Relaxed surfaces of WMo2Se2S4 (P3m1)

Miller indices refer to the conventional cell with roughly a = 3.2 Å, c = 18.8 Å. A slab's termination, or an adsorbate's site, needn't be the most stable one. Unless it was free, the lattice is the bulk crystal's, which may come from another functional.

A (0001) slab (2 Mo, 4 S, 2 Se and 1 W atoms), relaxed in r2SCAN+rVV10 with the first 3 atoms held:
9
Lattice="3.212 0 0 -1.606 2.7817 0 0 0 30.5823" pbc="T T F"
S 0 0 13.921
Mo 0 1.854 15.465
S 0 0 17.008
Se 0 1.854 7.37
Mo 0 0 9.06
Se 0 1.854 10.751
S 0 1.854 20.115
W 0 0 21.664
S 0 1.854 23.212

A (11-20) slab (16 Mo, 32 S, 16 Se and 8 W atoms), relaxed in r2SCAN+rVV10:
72
Lattice="5.5633 0 0 0 19.6141 0 0 0 25.982" pbc="T T F"
Se 1.883 5.404 7.025
Se 1.888 8.707 7.056
S 1.805 18.044 7.346
S 1.79 1.604 7.379
S 5.56 11.863 7.368
S 0 14.96 7.386
Mo 0.159 7.049 7.485
Mo 1.651 13.407 7.649
W 0.219 0.006 7.744
Mo 2.904 7.036 8.725
Se 4.643 5.271 8.848
W 2.844 0.002 8.935
Se 4.643 8.795 8.88
Mo 4.539 13.404 8.945
S 2.768 11.823 9.037
S 2.768 14.983 9.049
S 4.579 1.612 9.072
S 4.582 18.003 9.055
Se 1.9 5.409 10.434
Mo 5.53 7.018 10.481
Se 1.896 8.629 10.458
S 1.852 1.508 10.586
S 5.524 11.884 10.576
Mo 1.853 13.398 10.615
S 5.525 14.913 10.584
S 1.853 18.096 10.575
W 5.509 19.608 10.618
S 4.628 1.554 12.219
Se 4.677 5.334 12.165
Mo 2.818 7.009 12.173
Se 4.673 8.687 12.172
S 2.751 11.841 12.208
Mo 4.595 13.395 12.203
S 2.752 14.948 12.211
S 4.63 18.041 12.214
W 2.79 19.604 12.206
S 1.846 1.554 13.763
Se 1.896 5.334 13.817
Mo 0.036 7.009 13.809
Se 1.891 8.687 13.81
S 5.533 11.841 13.774
Mo 1.813 13.395 13.779
S 5.534 14.948 13.771
S 1.848 18.041 13.768
W 0.008 19.604 13.776
S 4.633 1.508 15.396
S 2.743 11.884 15.406
Mo 4.635 13.398 15.367
S 2.743 14.913 15.398
S 4.635 18.096 15.407
W 2.728 19.608 15.364
Se 4.682 5.409 15.548
Mo 2.749 7.018 15.501
Se 4.678 8.629 15.524
S 1.798 1.612 16.91
S 5.55 11.823 16.945
S 5.55 14.983 16.933
S 1.8 18.003 16.927
W 0.063 0.002 17.047
Mo 1.758 13.404 17.037
Se 1.862 5.271 17.134
Se 1.861 8.795 17.102
Mo 0.122 7.036 17.257
W 3 0.006 18.238
Mo 4.433 13.407 18.333
Mo 2.941 7.049 18.497
S 4.572 1.604 18.603
S 2.778 11.863 18.614
S 2.782 14.96 18.596
S 4.587 18.044 18.636
Se 4.67 8.707 18.926
Se 4.665 5.404 18.957

A (0001) slab (2 Mo, 4 S, 2 Se and 1 W atoms), relaxed in r2SCAN+rVV10 with the first 3 atoms held:
9
Lattice="3.212 0 0 -1.606 2.7817 0 0 0 31.2467" pbc="T T F"
Se 0 1.854 14.239
Mo 0 0 15.929
Se 0 1.854 17.619
S 0 1.854 7.37
W 0 0 8.919
S 0 1.854 10.467
S 0 0 20.79
Mo 0 1.854 22.333
S 0 0 23.877
